Relaxed structures: Pm-3m YZn(110) on Pnma ScAlO3(100)

2 cells of YZn(110) on 1 of ScAlO3(100), with [1-10] along [001]; the film is strained by +1.1% and −2.0% in the plane and +0.2% along its normal. The learned potential PET-MAD placed the film on the substrate, for up to three pairs of terminations. DFT then relaxed up to 6 Å on each side of the interface, with the rest of the substrate held and the rest of the film rigid, and the same atoms of each slab alone.

The interface (14 Al, 42 O, 14 Sc, 10 Y and 10 Zn atoms), relaxed in r2SCAN+rVV10:
90
Lattice="4.9255 0 0 0 7.1831 0 0 0 43.2" pbc="T T F"
O 3.264 0.16 7.041
O 3.263 3.433 7.041
O 0.538 1.796 7.573
Sc 2.614 5.389 7.641
Al 4.822 0.117 7.992
Sc 2.485 1.797 8.043
Al 4.822 3.475 7.992
O 4.576 5.387 7.965
O 1.48 4.022 8.877
O 1.48 6.753 8.879
O 4.004 0.423 9.561
O 4.003 3.168 9.559
Sc 0.152 5.387 10.128
O 1.853 1.795 10.226
Al 2.45 0.029 10.481
Al 2.449 3.563 10.481
O 3.044 5.386 10.655
Sc 4.826 1.796 10.889
O 0.958 4.037 11.524
O 0.96 6.739 11.524
O 3.404 0.435 12.089
O 3.404 3.157 12.089
Sc 2.359 5.387 12.742
O 0.585 1.796 12.882
Al 0 0 13.107
Al 0 3.592 13.107
O 4.34 5.387 13.332
Sc 2.567 1.796 13.472
O 1.522 4.026 14.125
O 1.522 6.748 14.125
O 3.984 0.435 14.701
O 3.984 3.157 14.701
Sc 0.104 5.387 15.354
O 1.878 1.796 15.494
Al 2.463 0 15.719
Al 2.463 3.592 15.719
O 3.048 5.387 15.944
Sc 4.822 1.796 16.084
O 0.941 4.026 16.737
O 0.941 6.748 16.737
O 3.404 0.435 17.313
O 3.404 3.157 17.313
Sc 2.359 5.387 17.966
O 0.585 1.796 18.106
Al 0 0 18.331
Al 0 3.592 18.331
O 4.34 5.387 18.556
Sc 2.567 1.796 18.696
O 1.522 4.026 19.349
O 1.522 6.748 19.349
O 3.982 0.445 19.924
O 3.982 3.147 19.924
Sc 0.102 5.387 20.568
O 1.868 1.796 20.732
Al 2.463 3.599 20.94
Al 2.463 7.176 20.94
O 3.054 5.388 21.186
Sc 4.814 1.796 21.322
O 0.933 4.015 21.935
O 0.933 6.759 21.935
O 3.425 0.433 22.52
O 3.425 3.158 22.52
Sc 2.377 5.387 23.245
O 0.507 1.796 23.479
Al 4.921 3.649 23.509
Al 4.921 7.126 23.51
O 4.339 5.388 23.791
Sc 2.606 1.796 23.886
O 1.513 3.93 24.523
O 1.513 6.845 24.523
Y 0.512 5.388 26.004
Y 0.413 1.796 26.072
Zn 3.109 0.098 26.281
Zn 3.109 3.494 26.281
Zn 0.472 0.001 28.593
Zn 0.472 3.591 28.593
Y 2.93 1.796 28.728
Y 2.957 5.388 28.679
Zn 2.961 0 31.226
Y 0.498 1.796 31.226
Zn 2.961 3.592 31.226
Y 0.498 5.388 31.226
Y 2.962 1.794 33.708
Y 2.962 5.386 33.708
Zn 0.503 0.001 33.812
Zn 0.503 3.592 33.812
Zn 2.962 3.59 36.12
Zn 2.962 7.182 36.12
Y 0.501 1.794 36.266
Y 0.501 5.385 36.266

The strained slab of Pm-3m YZn(110) alone (10 Y and 10 Zn atoms), relaxed in r2SCAN+rVV10:
20
Lattice="4.9255 0 0 0 7.1831 0 0 0 24" pbc="T T F"
Y 0.478 1.8 6.96
Y 0.478 5.392 6.96
Zn 2.94 0.004 7.062
Zn 2.94 3.596 7.062
Zn 0.478 0.004 9.417
Zn 0.478 3.596 9.417
Y 2.941 1.8 9.484
Y 2.941 5.391 9.484
Zn 2.939 0.005 11.998
Y 0.477 1.801 11.998
Zn 2.939 3.596 11.998
Y 0.477 5.392 11.998
Y 2.941 1.798 14.48
Y 2.941 5.39 14.48
Zn 0.482 0.005 14.584
Zn 0.482 3.596 14.584
Zn 2.94 0.003 16.893
Zn 2.94 3.594 16.893
Y 0.48 1.798 17.038
Y 0.48 5.39 17.038
